Relaxed point defects in Rb2Ba2Te3 (I213)

Each is one defect in a periodic cell, named by the atoms that it adds and removes. Nearby atoms may have rearranged, and its site needn't be the most stable one. Unless it was free, the lattice is the bulk crystal's, which may come from another functional.

Sb in place of one Te atom (Ba16Rb16SbTe23, charge +3), relaxed in r2SCAN:
56
Lattice="-10.5824 -10.5824 0 -10.5824 0 -10.5824 0 -10.5824 -10.5824" pbc="T T T"
Rb -20.395 -20.242 -20.395
Ba -13.953 -12.425 -19.206
Te -14.763 -15.663 -18.542
Ba -17.704 -17.65 -17.75
Te -10.48 -8.013 -17.03
Rb -11.376 -14.953 -16.721
Rb -9.817 -11.509 -16.662
Te -18.551 -14.783 -15.897
Te -13.267 -11.68 -15.866
Rb -16.806 -11.468 -15.093
Rb -15.071 -14.958 -14.982
Rb -6.329 -11.393 -14.806
Te -15.921 -18.52 -14.731
Ba -12.456 -8.613 -14.208
Ba -8.67 -7.202 -13.907
Ba -12.531 -19.173 -13.817
Te -11.711 -15.872 -13.242
Te -11.714 -5.287 -13.239
Te -9.668 -10.528 -13.132
Ba -12.53 -12.574 -12.639
Ba -19.252 -13.956 -12.542
Ba -8.626 -13.981 -12.503
Te -15.911 -13.211 -11.702
Te -5.279 -13.202 -11.714
Rb -16.906 -9.77 -11.65
Rb -15.072 -16.777 -11.468
Rb -6.224 -9.695 -11.382
Rb -15.026 -6.133 -11.427
Te -7.891 -17.054 -10.564
Te -2.688 -9.489 -10.598
Te -7.972 -6.384 -10.552
Te -13.825 -9.707 -9.862
Rb -11.379 -16.798 -9.751
Rb -11.408 -6.014 -9.694
Te -10.446 -13.258 -9.575
Rb -9.852 -9.688 -9.648
Te -10.487 -2.572 -9.458
Ba -13.691 -13.115 -8.965
Ba -7.178 -13.888 -8.684
Ba -7.131 -3.526 -8.7
Sb -15.713 -10.596 -7.867
Te -6.423 -10.585 -7.946
Te -4.17 -5.506 -7.92
Ba -3.384 -8.75 -7.271
Ba -7.172 -7.281 -7.187
Ba -13.694 -8.028 -6.867
Te -10.436 -7.896 -6.314
Rb -11.401 -15.148 -6.181
Rb -9.843 -11.469 -6.237
Te -13.769 -11.46 -5.903
Te -7.893 -4.112 -5.308
Rb -4.443 -4.449 -4.446
Te -5.27 -7.958 -4.179
Ba -8.622 -7.18 -3.379
Te -9.667 -10.637 -2.771
Ba -1.898 -1.958 -1.73
